Relaxed structures from a DFT study of these cases:
- an O vacancy with added N near the interface of amorphous Al2O3 on amorphous InGaZnO4
- an O vacancy near the interface of amorphous Al2O3 on amorphous InGaZnO4

They can include metastable forms and reference structures, such as a clean host or a free molecule. Learned potentials proposed many of the starting structures, and made any amorphous part.

A periodic cell (Al52Ga20In20NO157Zn20, net moment 1 μB), relaxed in r2SCAN:
270
Lattice="11 0 0 0 11 0 0 0 25.6374" pbc="T T T"
O 7.587 9.481 0.247
Ga 8.281 3.728 0.326
O 0.275 9.917 0.253
In 2.553 3.951 0.484
Zn 6.935 0.256 0.666
Zn 3.53 0.595 0.666
O 5.7 7.179 0.661
Ga 5.713 5.29 1.092
O 8.953 5.315 1.082
In 3.562 7.44 1.121
O 1.385 7.683 1.123
In 9.419 9.087 1.094
O 5.895 3.221 1.19
In 10.929 6.128 1.151
O 3.853 5.351 1.323
O 3.08 2.244 1.626
O 9.056 2.652 1.638
Zn 10.965 2.889 1.658
N 3.323 9.963 1.652
O 0.391 0.977 1.755
Zn 1.481 9.608 1.845
O 0.912 4.472 2.18
O 5.951 0.292 2.38
O 9.675 7.506 2.545
Ga 5.896 2.114 2.601
O 8.856 10.548 2.556
O 6.421 5.537 2.876
Zn 8.469 5.776 2.96
Ga 10.425 0.285 3.146
O 4.343 7.656 3.101
Ga 2.892 2.016 3.421
O 0.442 9.696 3.51
In 4.381 9.849 3.481
Zn 8.911 2.839 3.558
O 1.121 6.709 3.716
O 7.203 2.094 3.905
O 4.643 2.659 3.884
Zn 5.018 4.671 3.993
Ga 1.36 4.857 3.967
Ga 10.779 7.943 3.977
O 2.962 0.334 4.107
In 7.464 10.914 4.216
O 1.668 2.982 4.347
O 9.372 4.543 4.263
Zn 2.93 7.106 4.327
In 6.085 7.297 4.321
O 6.109 9.363 4.472
O 10.134 1.435 4.551
O 3.231 5.163 4.566
O 7.972 6.891 5.047
Zn 1.673 10.166 5.015
O 3.046 8.833 5.148
Ga 5.754 2.395 5.52
O 6.187 4.214 5.556
O 8.813 10.082 5.628
Zn 0.146 2.888 5.654
O 10.704 8.087 5.773
O 0.856 4.864 5.882
O 6.629 0.876 6.006
In 8.304 4.976 5.978
O 5.077 6.794 6.129
In 2.803 4.014 6.362
O 4.148 2.3 6.569
In 9.831 0.505 6.697
Zn 0.324 6.493 6.735
In 8.737 8.224 6.669
O 0.909 10.717 6.723
In 3.946 8.283 6.965
Zn 2.759 0.888 7.098
O 9.733 2.612 7.068
O 1.508 2.499 7.173
O 4.197 10.377 7.349
Zn 5.658 5.359 7.374
O 9.447 6.245 7.396
O 1.815 7.62 7.593
In 6.411 10.812 7.747
O 7.44 4.425 7.811
O 7.032 8.784 7.813
Ga 0.856 9.223 7.844
O 3.99 4.489 8.027
O 8.458 0.401 8.354
In 8.075 2.555 8.537
Ga 4.387 2.697 8.533
O 10.15 8.909 8.479
O 6.055 1.883 8.641
In 0.252 3.059 8.778
Zn 8.543 5.524 9.029
O 3.322 1.156 9.107
O 4.216 8.3 9.087
Ga 3.881 10.193 9.246
O 5.929 6.085 9.27
O 1.957 9.728 9.325
O 10.94 1.082 9.419
Zn 2.247 7.57 9.573
O 9.462 3.837 9.654
In 6.321 8.126 9.665
O 5.676 10.404 9.892
Zn 1.632 0.506 10.037
O 1.676 3.906 10.013
Ga 9.987 7.928 10.065
O 8.317 7.08 10.219
Ga 4.682 5.265 10.32
In 9.367 0.172 10.373
O 4.523 3.395 10.383
O 0.475 6.931 10.383
Zn 6.012 1.361 10.559
O 7.949 1.699 10.652
O 3.185 6.375 10.764
Ga 2.859 3.001 11.187
O 9.748 9.357 11.272
O 2.148 1.384 11.643
In 1.198 5.332 11.604
In 9.164 3.014 11.704
O 3.4 9.346 11.79
O 5.416 5.907 12.008
Zn 7.496 6.344 11.963
Ga 4.219 7.49 11.958
O 5.91 8.448 11.973
O 5.18 1.221 12.261
O 10.98 3.65 12.288
Zn 5.045 10.312 12.303
O 8.116 4.63 12.441
O 10.073 1.002 12.499
O 2.81 4.2 12.56
Ga 0.881 1.25 12.943
Ga 9.802 8.929 13.077
O 8.303 7.769 13.232
Ga 2.293 9.123 13.279
Zn 4.348 4.872 13.418
O 0.546 8.28 13.396
O 3.249 7.362 13.491
O 0.555 5.619 13.629
Ga 5.941 2.02 13.686
O 7.804 2.196 13.747
Ga 6.688 8.45 13.785
O 1.499 10.752 13.846
O 5.873 3.826 14.012
Al 0.055 3.996 14.086
Al 7.731 4.086 14.072
O 6.263 10.207 14.056
O 0.818 2.394 14.342
Al 0.64 6.994 14.631
O 9.508 9.979 14.553
In 9.318 1.095 14.755
O 9.411 3.816 14.852
O 7.445 5.602 15.047
O 3.092 9.25 15.08
O 5.72 7.624 15.226
O 4.116 5.704 15.325
Al 3.63 7.524 15.308
O 5.33 1.46 15.381
O 10.199 7.266 15.595
Al 1.914 10.458 15.588
O 1.966 6.782 15.727
Al 6.189 10.936 15.666
O 3.054 3.392 15.787
Al 5.809 5.721 15.834
O 0.669 4.26 16.006
Al 8.64 6.512 16.039
Al 9.818 9.009 16.034
Al 1.383 2.51 16.066
Al 2.448 5.052 16.057
O 7.837 0.321 16.211
O 2.23 0.994 16.293
O 8.175 8.274 16.333
Al 4.586 2.773 16.396
O 0.456 9.692 16.354
O 10.5 1.88 16.499
Al 9.779 3.578 16.672
O 5.723 4.126 16.776
O 5.523 9.764 16.792
Al 6.509 8.239 16.935
O 8.05 2.828 17.241
O 8.917 5.166 17.189
O 3.947 7.676 17.283
O 6.639 6.413 17.373
Al 7.26 4.349 17.624
O 2.727 10.18 17.715
Al 7.89 1.164 17.768
O 2.505 5.216 17.833
Al 4.182 9.321 17.848
O 4.28 1.953 17.916
O 1.527 2.597 18.038
Al 2.624 1.061 18.134
Al 0.982 9.603 18.066
Al 2.721 6.883 18.324
O 10.31 3.535 18.489
O 1.364 7.962 18.542
O 6.473 0.549 18.636
Al 10.869 1.803 18.626
Al 1.15 4.316 18.647
O 10.181 9.115 18.554
O 6.748 8.524 18.711
O 0.857 0.224 18.82
O 9.305 0.831 18.764
O 0.115 5.764 18.886
Al 9.452 5.068 19.213
Al 7.199 6.81 19.153
O 7.461 4.765 19.333
O 8.939 6.855 19.329
Al 10.693 7.459 19.27
Al 5.107 1.535 19.461
O 4.548 9.357 19.636
Al 9.468 10.315 19.657
Al 6.374 9.988 19.792
O 3.326 0.913 19.884
O 3.44 6.757 19.944
O 1.874 4.257 20.343
O 5.937 6.41 20.347
O 0.439 1.937 20.433
O 5.98 2.823 20.445
O 7.983 10.191 20.516
Al 0.966 0.216 20.707
Al 6.146 4.644 20.788
Al 4.831 7.781 20.751
O 2.065 9.774 20.847
O 5.558 0.373 20.871
O 9.765 4.728 20.942
Al 3.752 10.499 20.942
O 0.11 7.494 20.999
Al 2.942 5.491 21.064
O 10.439 10.38 21.083
Al 1.289 3.011 21.475
O 6.191 8.794 21.466
O 4.373 4.594 21.636
Al 6.592 1.676 21.812
Al 0.049 5.801 21.817
Al 1.664 8.189 21.775
O 3.604 8.248 22.027
Al 7.584 9.627 22.143
O 8.261 2.354 22.24
O 1.818 6.291 22.166
O 7.181 4.875 22.3
Al 8.865 4.209 22.39
O 0.996 0.492 22.517
O 2.691 2.477 22.492
O 0.427 3.984 22.637
O 3.864 10.947 22.759
Al 4.141 3.388 22.918
Al 10.609 10.256 22.873
O 6.98 0.119 23.005
O 9.056 9.087 22.993
O 5.61 2.419 23.121
O 9.78 5.958 23.093
Al 2.462 0.876 23.296
O 0.776 8.873 23.285
O 5.017 6.454 23.614
Al 6.57 5.769 23.717
Al 4.152 7.933 23.657
Al 5.346 10.849 23.747
Al 9.27 7.476 23.776
Al 8.707 1.733 23.86
O 10 0.54 24.183
O 9.302 3.552 24.199
O 7.574 7.171 24.207
Al 0.085 3.941 24.332
O 5.377 9.143 24.262
O 4.058 3.49 24.686
O 2.856 8.102 24.819
O 2.127 0.581 24.95
Al 5.718 2.667 25.021
Al 1.044 8.408 25.026
O 6.678 4.599 25.088
O 5.197 0.841 25.227
O 7.51 1.957 25.172
O 0.994 5.159 25.2
O 10.261 7.675 25.239
Al 6.562 8.23 25.224
O 0.553 2.591 25.363
Al 0.434 0.753 25.522

A periodic cell (Al52Ga20In20NO157Zn20, charge +1), relaxed in r2SCAN:
270
Lattice="11 0 0 0 11 0 0 0 25.6374" pbc="T T T"
Ga 8.283 3.706 0.316
O 7.533 9.419 0.289
O 0.297 9.883 0.293
In 2.543 3.742 0.532
Zn 6.944 0.214 0.694
In 3.478 7.134 0.704
O 5.682 7.054 0.661
Zn 3.624 0.29 0.815
O 1.38 7.632 1.006
Ga 5.729 5.22 1.133
O 8.926 5.298 1.093
In 10.912 6.098 1.114
In 9.398 9.059 1.054
O 5.959 3.238 1.248
O 3.844 5.211 1.368
O 0.407 0.995 1.747
O 3.1 2.028 1.726
O 9.046 2.65 1.661
Zn 10.943 2.89 1.66
Zn 1.487 9.461 1.869
O 0.913 4.463 2.185
N 3.321 9.834 2.205
O 3.863 8.385 2.345
O 5.96 0.344 2.424
O 9.607 7.499 2.536
O 8.857 10.577 2.468
Ga 5.968 2.151 2.67
O 6.375 5.626 2.966
Zn 8.484 5.76 2.972
Ga 10.429 0.282 3.095
Ga 2.874 2.042 3.526
O 0.369 9.681 3.512
Zn 8.925 2.849 3.58
O 1.084 6.817 3.602
O 4.652 2.698 3.885
Ga 1.429 5.003 3.924
Zn 2.95 7.338 3.862
O 7.255 2.069 4.024
Ga 10.672 7.944 3.983
In 4.387 10.27 4.02
Zn 5.013 4.682 4.102
In 7.444 10.821 4.082
O 6.116 9.183 4.163
O 9.402 4.551 4.277
O 1.772 3.176 4.402
O 3.279 5.447 4.43
O 10.228 1.472 4.488
In 6.202 7.217 4.485
O 2.821 0.57 4.651
Zn 1.559 10.032 5.038
O 8.085 6.858 5.15
O 3.095 8.813 5.079
Ga 5.708 2.362 5.516
O 5.998 0.523 5.622
Zn 0.145 3.057 5.611
O 6.232 4.165 5.602
O 8.731 10.125 5.572
O 0.903 5.026 5.837
O 10.684 8.148 5.775
In 8.422 4.917 6.072
O 5.112 6.8 6.196
In 2.781 4.126 6.354
In 9.839 0.62 6.504
O 4.115 2.407 6.558
In 8.75 8.262 6.719
O 0.824 10.731 6.71
Zn 0.336 6.578 6.787
Zn 2.735 0.95 6.857
O 9.624 2.761 6.911
In 3.819 8.197 6.977
O 1.441 2.589 7.123
O 4.075 10.327 7.261
Zn 5.686 5.356 7.446
O 9.51 6.287 7.481
O 1.744 7.728 7.633
In 6.31 10.808 7.59
O 7.037 8.818 7.81
O 7.452 4.495 7.877
Ga 0.806 9.343 7.938
O 3.962 4.551 8.011
O 8.375 0.476 8.058
O 6.043 1.886 8.491
In 8.064 2.588 8.529
Ga 4.351 2.726 8.505
O 10.079 9.051 8.593
In 0.253 3.084 8.781
O 3.277 1.181 9.021
Zn 8.601 5.524 9.106
O 4.157 8.339 9.074
Ga 3.827 10.252 9.159
O 10.891 1.079 9.322
O 5.886 6.131 9.305
O 1.916 9.782 9.386
O 9.463 3.79 9.655
Zn 2.236 7.652 9.651
In 6.266 8.166 9.671
O 5.654 10.434 9.739
Zn 1.592 0.593 10.022
O 1.703 3.885 10.002
In 9.3 10.952 9.953
Ga 9.972 7.913 10.139
O 8.304 7.089 10.236
O 4.543 3.399 10.337
Ga 4.674 5.281 10.375
O 0.472 6.932 10.374
Zn 6.051 1.281 10.486
O 8.014 1.535 10.538
O 3.176 6.4 10.783
Ga 2.892 2.982 11.183
O 9.741 9.403 11.265
O 2.139 1.383 11.645
In 1.206 5.311 11.596
In 9.165 2.839 11.743
O 3.369 9.351 11.83
O 5.882 8.498 11.931
O 5.42 5.932 12.04
Zn 7.508 6.292 11.978
Ga 4.209 7.512 11.984
O 5.198 1.231 12.198
O 10.945 3.671 12.247
O 8.101 4.54 12.373
Zn 4.969 10.339 12.381
O 2.857 4.212 12.515
O 10.101 1.05 12.704
Ga 0.922 1.251 13.013
Ga 9.784 8.96 13.071
O 8.289 7.773 13.19
Ga 2.271 9.118 13.319
O 0.525 8.276 13.391
Zn 4.337 4.893 13.452
O 3.239 7.351 13.511
O 0.605 5.6 13.629
Ga 5.914 2.031 13.66
O 7.775 2.175 13.71
Ga 6.677 8.449 13.755
O 1.51 10.748 13.903
O 5.867 3.833 14.006
Al 0.059 3.985 14.046
Al 7.737 4.063 14.037
O 6.223 10.2 14.046
O 0.981 2.494 14.318
Al 0.641 6.981 14.626
O 9.477 9.951 14.565
In 9.299 1.081 14.763
O 9.424 3.783 14.817
O 7.463 5.585 15.019
O 3.096 9.236 15.106
O 5.734 7.614 15.21
O 4.12 5.7 15.344
Al 3.63 7.51 15.325
O 5.307 1.455 15.356
O 10.193 7.237 15.579
Al 1.926 10.44 15.65
O 1.959 6.777 15.741
Al 6.17 10.934 15.656
O 3.063 3.401 15.826
Al 5.825 5.692 15.817
Al 8.635 6.492 16.044
Al 9.819 8.979 16.018
Al 1.399 2.513 16.07
O 0.652 4.258 16.058
Al 2.434 5.047 16.077
O 7.815 0.311 16.203
O 2.242 0.995 16.313
Al 4.588 2.759 16.408
O 8.186 8.255 16.354
O 0.443 9.669 16.381
O 10.526 1.866 16.454
Al 9.82 3.57 16.651
O 5.743 4.1 16.766
O 5.523 9.755 16.79
Al 6.51 8.225 16.925
O 8.073 2.799 17.223
O 8.928 5.138 17.18
O 3.95 7.662 17.287
O 6.654 6.393 17.352
Al 7.281 4.309 17.611
O 2.709 10.161 17.709
Al 7.896 1.145 17.763
O 2.503 5.205 17.849
Al 4.174 9.313 17.832
O 4.29 1.932 17.931
O 1.529 2.577 18.065
Al 0.963 9.583 18.099
Al 2.624 1.052 18.152
Al 2.721 6.869 18.326
O 10.311 3.509 18.496
O 6.481 0.536 18.647
O 1.363 7.942 18.573
O 10.188 9.097 18.609
Al 10.878 1.789 18.654
Al 1.159 4.295 18.66
O 6.732 8.493 18.714
O 9.311 0.815 18.763
O 0.857 0.21 18.851
O 0.123 5.734 18.939
Al 7.2 6.777 19.133
Al 9.453 5.031 19.221
O 7.462 4.723 19.325
O 8.936 6.818 19.322
Al 10.682 7.434 19.285
Al 5.108 1.511 19.478
O 4.546 9.349 19.619
Al 9.467 10.31 19.676
Al 6.373 9.977 19.773
O 3.333 0.887 19.903
O 3.465 6.717 19.931
O 5.949 6.376 20.341
O 1.908 4.222 20.356
O 0.445 1.926 20.471
O 5.975 2.795 20.479
O 7.974 10.16 20.518
Al 0.961 0.213 20.744
Al 4.843 7.761 20.689
Al 6.154 4.615 20.786
O 5.563 0.342 20.887
O 2.042 9.767 20.862
O 9.751 4.696 20.958
O 0.069 7.483 21.02
Al 3.748 10.458 20.956
Al 2.956 5.472 21.069
O 10.416 10.414 21.117
Al 1.321 2.992 21.496
O 6.176 8.754 21.482
O 4.379 4.574 21.688
Al 6.59 1.643 21.832
Al 0.04 5.779 21.811
Al 1.632 8.176 21.758
O 3.61 8.258 21.949
O 1.815 6.294 22.143
Al 7.565 9.601 22.14
O 8.254 2.337 22.282
O 7.166 4.851 22.316
Al 8.856 4.194 22.41
O 1.004 0.467 22.582
O 2.693 2.437 22.552
O 0.454 3.984 22.641
O 3.873 10.905 22.788
Al 10.583 10.252 22.888
O 6.985 0.089 23.026
Al 4.144 3.348 22.951
O 9.029 9.069 23.004
O 9.768 5.921 23.104
O 5.598 2.35 23.162
O 0.724 8.862 23.262
Al 2.482 0.824 23.362
Al 4.168 7.972 23.558
Al 6.528 5.738 23.724
O 4.97 6.454 23.678
Al 9.232 7.447 23.753
Al 5.356 10.836 23.776
Al 8.715 1.701 23.889
O 10.008 0.512 24.236
O 9.343 3.51 24.238
O 7.542 7.134 24.209
Al 0.13 3.913 24.331
O 5.359 9.121 24.294
O 4.072 3.435 24.736
O 2.801 8.113 24.653
O 2.215 0.48 25.044
Al 5.73 2.623 25.049
Al 0.995 8.402 24.972
O 6.668 4.541 25.074
O 7.512 1.925 25.201
O 1.04 5.113 25.224
O 10.222 7.66 25.219
Al 6.522 8.165 25.249
O 5.205 0.778 25.298
O 0.653 2.559 25.359
Al 0.493 0.71 25.551

A periodic cell (Al52Ga20In20NO157Zn20, charge +2, net moment 1 μB), relaxed in r2SCAN:
270
Lattice="11 0 0 0 11 0 0 0 25.6374" pbc="T T T"
Ga 8.308 3.699 0.322
O 7.595 9.436 0.263
O 0.371 9.901 0.297
In 2.52 3.826 0.538
Zn 7.022 0.247 0.631
Zn 3.629 0.727 0.641
O 5.689 7.112 0.72
In 3.5 7.156 0.742
O 1.428 7.669 1.02
Ga 5.748 5.233 1.141
O 8.953 5.275 1.105
In 10.932 6.121 1.107
In 9.451 9.07 1.052
O 5.946 3.234 1.248
O 3.865 5.234 1.377
O 0.419 0.986 1.745
O 9.036 2.611 1.665
Zn 10.93 2.876 1.661
O 3.035 2.106 1.78
Zn 1.647 9.548 1.818
O 0.922 4.446 2.137
O 6.059 0.328 2.314
O 9.651 7.469 2.499
O 8.927 10.507 2.524
Ga 5.995 2.105 2.648
O 3.845 8.249 2.583
N 3.455 9.566 2.642
O 6.391 5.592 2.965
Zn 8.525 5.721 2.994
Ga 10.488 0.252 3.124
O 0.468 9.644 3.438
Ga 2.873 1.982 3.593
Zn 8.932 2.765 3.594
O 1.122 6.743 3.567
O 4.659 2.612 3.877
Ga 1.389 4.919 3.9
Ga 10.741 7.905 3.915
O 7.247 2.023 4.04
In 7.432 10.778 4.033
Zn 5.046 4.617 4.081
Zn 2.95 7.176 4.104
O 6.085 9.173 4.24
O 9.445 4.473 4.27
O 1.693 3.1 4.38
O 3.274 5.287 4.442
O 10.223 1.397 4.535
In 6.232 7.199 4.454
O 2.716 0.513 4.727
In 4.384 10.23 4.743
O 8.123 6.806 5.089
Zn 1.441 9.888 5.113
O 2.97 8.67 5.261
Ga 5.704 2.334 5.521
O 5.997 0.498 5.646
Zn 0.079 3.046 5.603
O 6.248 4.118 5.597
O 10.736 8.169 5.705
O 8.635 10.146 5.668
O 0.89 5.021 5.805
In 8.443 4.86 6.057
O 5.089 6.706 6.124
In 2.763 4.133 6.337
O 4.06 2.383 6.503
In 9.819 0.589 6.615
In 8.786 8.23 6.698
Zn 2.544 1.025 6.848
Zn 0.342 6.573 6.771
O 0.821 10.713 6.758
O 9.561 2.749 6.898
O 1.384 2.654 7.13
In 3.827 7.997 7.099
O 4.235 10.143 7.135
Zn 5.702 5.302 7.414
O 9.518 6.245 7.425
In 6.461 10.747 7.609
O 1.74 7.643 7.697
O 7.052 8.723 7.797
O 7.457 4.49 7.872
O 3.963 4.526 7.99
Ga 0.816 9.287 7.959
O 8.428 0.455 8.224
O 6.037 1.87 8.413
Ga 4.348 2.691 8.442
In 8.051 2.587 8.538
O 10.105 8.912 8.508
O 3.269 1.107 8.849
In 0.251 3.121 8.813
Ga 3.875 10.224 9.04
Zn 8.592 5.546 9.07
O 4.166 8.316 9.14
O 10.928 1.079 9.233
O 5.855 6.123 9.259
O 1.96 9.769 9.354
O 9.472 3.831 9.655
Zn 2.202 7.671 9.738
In 6.297 8.146 9.68
O 5.659 10.437 9.701
Zn 1.634 0.594 9.949
O 1.699 3.918 10.029
Ga 9.949 7.921 10.106
O 8.285 7.074 10.233
In 9.401 0.189 10.311
O 4.521 3.36 10.301
Ga 4.661 5.261 10.33
Zn 6.005 1.296 10.449
O 0.448 6.949 10.439
O 7.922 1.698 10.562
O 3.162 6.361 10.792
Ga 2.888 3.013 11.196
O 9.701 9.37 11.255
O 2.172 1.383 11.583
In 1.197 5.325 11.637
In 9.147 2.968 11.721
O 3.367 9.314 11.813
O 5.887 8.475 11.941
O 5.416 5.9 12.006
Zn 7.491 6.336 11.992
Ga 4.212 7.483 11.977
O 5.211 1.204 12.191
O 10.116 0.988 12.265
O 10.984 3.621 12.289
O 8.143 4.624 12.436
Zn 4.952 10.32 12.362
O 2.831 4.182 12.578
Ga 0.868 1.237 12.873
Ga 9.779 8.959 13.064
O 8.283 7.794 13.225
Ga 2.253 9.095 13.284
Zn 4.367 4.863 13.441
O 0.508 8.27 13.398
O 3.228 7.333 13.498
Ga 5.973 1.986 13.637
O 0.516 5.6 13.635
O 7.852 2.161 13.682
Ga 6.667 8.467 13.776
O 1.481 10.752 13.804
O 5.899 3.79 13.971
Al 0.023 3.969 14.092
Al 7.73 4.085 14.065
O 6.221 10.217 14.052
O 0.668 2.291 14.349
O 9.505 10.032 14.53
Al 0.607 6.98 14.635
In 9.331 1.14 14.834
O 9.382 3.777 14.872
O 7.437 5.606 15.034
O 3.049 9.239 15.076
O 5.706 7.63 15.217
O 5.335 1.469 15.343
O 4.112 5.693 15.324
Al 3.605 7.515 15.308
O 10.171 7.277 15.596
Al 1.877 10.464 15.556
O 1.944 6.763 15.72
Al 6.177 10.946 15.667
O 3.034 3.372 15.752
Al 5.804 5.734 15.834
O 0.656 4.231 15.965
Al 2.434 5.033 16.039
Al 9.796 9.028 16.005
Al 1.358 2.49 16.062
Al 8.61 6.527 16.052
O 7.825 0.332 16.221
O 2.216 0.985 16.28
O 8.154 8.303 16.318
O 0.427 9.71 16.349
Al 4.579 2.771 16.371
O 10.494 1.881 16.563
Al 9.772 3.586 16.697
O 5.721 4.127 16.758
O 5.509 9.774 16.791
Al 6.494 8.252 16.931
O 8.915 5.17 17.19
O 8.047 2.83 17.254
O 3.932 7.676 17.268
O 6.653 6.421 17.359
Al 7.252 4.348 17.623
O 2.71 10.188 17.73
Al 7.883 1.169 17.785
O 2.487 5.203 17.813
Al 4.159 9.325 17.832
O 4.279 1.95 17.898
O 1.527 2.594 18.038
Al 2.62 1.061 18.129
Al 0.965 9.612 18.064
Al 2.7 6.872 18.301
O 10.316 3.546 18.505
O 1.357 7.967 18.538
O 6.462 0.556 18.643
Al 10.862 1.804 18.63
O 10.18 9.122 18.574
Al 1.162 4.306 18.669
O 6.728 8.518 18.715
O 0.842 0.227 18.837
O 9.289 0.843 18.791
O 0.134 5.761 18.932
Al 7.201 6.806 19.147
Al 9.456 5.071 19.219
O 7.453 4.767 19.333
O 8.94 6.853 19.317
Al 10.689 7.466 19.268
Al 5.096 1.547 19.459
O 4.545 9.37 19.622
Al 9.465 10.321 19.665
Al 6.367 10.005 19.772
O 3.33 0.927 19.886
O 3.449 6.736 19.91
O 1.919 4.237 20.348
O 5.941 6.41 20.351
O 0.447 1.944 20.454
O 5.966 2.832 20.462
O 7.972 10.166 20.51
Al 0.955 0.228 20.724
Al 4.83 7.788 20.687
Al 6.149 4.649 20.793
O 5.559 0.38 20.882
O 2.06 9.795 20.866
Al 3.754 10.506 20.932
O 9.753 4.734 20.952
O 0.082 7.514 21.005
Al 2.953 5.498 21.063
O 10.42 10.412 21.105
Al 1.319 3.009 21.481
O 6.162 8.787 21.498
O 4.376 4.614 21.7
Al 6.591 1.686 21.816
Al 0.04 5.811 21.801
Al 1.648 8.193 21.75
O 3.605 8.231 21.965
O 1.807 6.305 22.142
Al 7.572 9.618 22.134
O 8.264 2.366 22.261
O 7.172 4.88 22.318
Al 8.864 4.221 22.401
O 2.698 2.454 22.532
O 0.991 0.487 22.568
O 0.449 3.992 22.63
O 3.879 10.916 22.775
Al 10.592 10.252 22.875
O 7 0.121 23.012
Al 4.137 3.377 22.954
O 9.036 9.08 23.003
O 5.616 2.417 23.148
O 9.778 5.942 23.105
Al 2.48 0.84 23.317
O 0.75 8.879 23.262
Al 4.192 7.984 23.57
Al 6.543 5.754 23.733
O 4.983 6.464 23.742
Al 5.373 10.836 23.741
Al 9.245 7.464 23.763
Al 8.731 1.721 23.86
O 10.013 0.519 24.241
O 9.348 3.529 24.231
O 7.562 7.137 24.241
Al 0.132 3.935 24.319
O 5.391 9.138 24.295
O 2.848 8.164 24.69
O 4.051 3.418 24.75
O 2.208 0.513 25.009
Al 5.765 2.68 25.026
Al 1.033 8.419 24.971
O 6.668 4.554 25.086
O 5.236 0.815 25.243
O 7.531 1.952 25.174
O 1.043 5.152 25.198
O 10.261 7.68 25.216
Al 6.547 8.187 25.268
O 0.649 2.583 25.36
Al 0.478 0.733 25.537
